Relaxed surfaces of Y2Ge2O7 (Fd-3m)

Miller indices refer to the conventional cell with roughly a = 9.9 Å. A slab's termination, or an adsorbate's site, needn't be the most stable one. Unless it was free, the lattice is the bulk crystal's, which may come from another functional.

A (110) slab (12 Ge, 42 O and 12 Y atoms), relaxed in PBEsol:
66
Lattice="7.0057 0 0 0 9.9075 0 0 0 26.4678" pbc="T T F"
O 3.771 3.561 7.723
O 6.738 3.561 7.723
Y 1.751 2.29 8.012
Ge 5.254 2.553 8.193
O 3.857 1.159 8.348
O 6.652 1.159 8.348
O 1.751 0.614 9.552
Y 3.504 4.961 9.646
Y 7.005 4.961 9.646
O 5.254 6.14 9.636
O 1.751 3.565 9.664
O 1.751 6.429 9.689
Ge 3.598 0.159 9.859
Ge 6.91 0.159 9.859
O 5.254 3.247 9.867
O 5.254 9.24 9.854
O 0.348 8.667 11.025
O 3.154 8.667 11.025
O 3.786 1.316 11.244
O 6.723 1.316 11.244
Ge 1.751 7.362 11.33
Y 5.254 7.423 11.342
Y 1.751 2.623 11.573
Ge 5.254 2.581 11.584
O 3.816 3.787 11.84
O 6.693 3.787 11.84
O 0.298 6.259 11.81
O 3.205 6.259 11.81
O 1.751 1.254 13.234
O 5.254 1.753 13.234
O 1.751 4.279 13.234
Ge 3.522 5.067 13.234
Ge 6.987 5.067 13.234
O 5.254 5.77 13.234
O 1.751 8.237 13.234
O 5.254 8.647 13.234
Y 0.049 9.816 13.234
Y 3.454 9.816 13.234
O 3.816 3.787 14.628
O 6.693 3.787 14.628
O 0.298 6.259 14.658
O 3.205 6.259 14.658
Y 1.751 2.623 14.895
Ge 5.254 2.581 14.884
Ge 1.751 7.362 15.138
Y 5.254 7.423 15.126
O 3.786 1.316 15.223
O 6.723 1.316 15.223
O 0.348 8.667 15.443
O 3.154 8.667 15.443
Ge 3.598 0.159 16.608
Ge 6.91 0.159 16.608
O 5.254 3.247 16.601
O 5.254 9.24 16.613
O 1.751 3.565 16.804
Y 3.504 4.961 16.822
Y 7.005 4.961 16.822
O 5.254 6.14 16.832
O 1.751 6.429 16.779
O 1.751 0.614 16.915
O 3.857 1.159 18.119
O 6.652 1.159 18.119
Ge 5.254 2.553 18.275
Y 1.751 2.29 18.456
O 3.771 3.561 18.745
O 6.738 3.561 18.745

A (331) slab (20 Ge, 70 O and 20 Y atoms), relaxed in PBEsol with the first 43 atoms held:
110
Lattice="7.0057 0 0 3.5028 15.2685 0 0 0 27.0925" pbc="T T F"
Ge 3.503 4.822 11.45
Ge 7.006 4.822 11.45
Ge 5.254 12.456 11.45
Y 8.757 12.456 11.45
O 1.751 4.07 11.628
O 3.832 11.326 12.055
O 6.676 11.326 12.055
O 5.254 1.659 12.196
O 1.751 1.205 12.303
Y 0 0 12.587
Y 3.503 0 12.587
O 3.173 6.353 12.55
O 7.335 6.353 12.55
Ge 1.751 7.634 12.587
Y 5.254 7.634 12.587
O 3.173 8.915 12.624
O 7.335 8.915 12.624
O 8.757 14.063 12.871
O 5.254 13.609 12.978
O 3.832 3.942 13.118
O 6.676 3.942 13.118
O 8.757 11.199 13.546
Y 1.751 2.813 13.723
Ge 5.254 2.813 13.723
Ge 3.503 10.447 13.723
Ge 7.006 10.447 13.723
O 5.254 9.695 13.901
O 3.832 1.683 14.328
O 6.676 1.683 14.328
O 1.751 7.284 14.469
O 5.254 6.831 14.576
O 3.832 11.978 14.823
O 6.676 11.978 14.823
Y 3.503 5.625 14.86
Y 7.006 5.625 14.86
Ge 5.254 13.26 14.86
Y 8.757 13.26 14.86
O 3.832 14.541 14.897
O 6.676 14.541 14.897
O 1.751 4.42 15.144
O 5.254 3.966 15.251
O 3.173 9.568 15.391
O 7.335 9.568 15.391
O 5.254 5.333 7.672
O 1.751 5.679 7.737
Y 3.489 4.216 8.178
Y 7.02 4.216 8.178
O 1.751 2.885 8.279
O 5.254 2.564 8.423
O 3.266 8.039 8.696
O 7.243 8.039 8.696
O 5.254 14.765 8.7
O 8.757 13.991 8.941
Y 5.254 6.93 9.1
Ge 1.751 6.98 9.077
Ge 3.507 14.544 9.345
Ge 7.001 14.544 9.345
O 3.191 5.706 9.843
O 7.318 5.706 9.843
O 8.757 10.943 10.004
O 5.254 11.355 9.954
O 3.764 0.812 10.206
O 6.745 0.812 10.206
Y 1.751 2.187 10.238
Ge 5.254 2.162 10.177
Y 3.477 9.695 10.272
Y 7.032 9.695 10.272
O 3.797 3.294 10.412
O 6.712 3.294 10.412
O 8.757 8.003 10.747
O 5.254 8.489 10.65
O 3.76 13.621 10.865
O 6.748 13.621 10.865
O 5.254 5.547 11.342
O 1.751 1.613 15.83
Ge 8.757 8.504 15.896
Y 5.254 8.607 15.867
Ge 3.481 0.81 16.019
Ge 7.028 0.81 16.019
O 5.254 0.089 16.215
O 3.214 7.302 16.554
O 7.295 7.302 16.554
O 5.254 12.79 16.722
Ge 5.254 3.545 16.983
O 8.757 12.53 16.98
O 3.836 2.4 17.097
O 6.673 2.4 17.097
Y 1.751 3.523 17.185
O 3.864 4.812 17.365
O 6.644 4.812 17.365
O 8.757 9.547 17.477
Y 3.506 11.324 17.529
Y 7.002 11.324 17.529
O 5.254 9.938 17.601
O 3.879 15.204 17.622
O 6.629 15.204 17.622
Ge 3.412 6.457 18.136
Ge 7.096 6.457 18.136
Ge 5.254 13.975 18.101
Y 8.757 14.247 18.215
O 1.751 5.576 18.319
O 5.254 6.962 18.365
O 3.786 13.105 18.874
O 6.723 13.105 18.874
Ge 8.757 9.104 19.248
O 3.131 7.707 19.415
O 7.377 7.707 19.415
Y 5.254 8.946 19.474
O 3.227 10.163 19.556
O 7.282 10.163 19.556
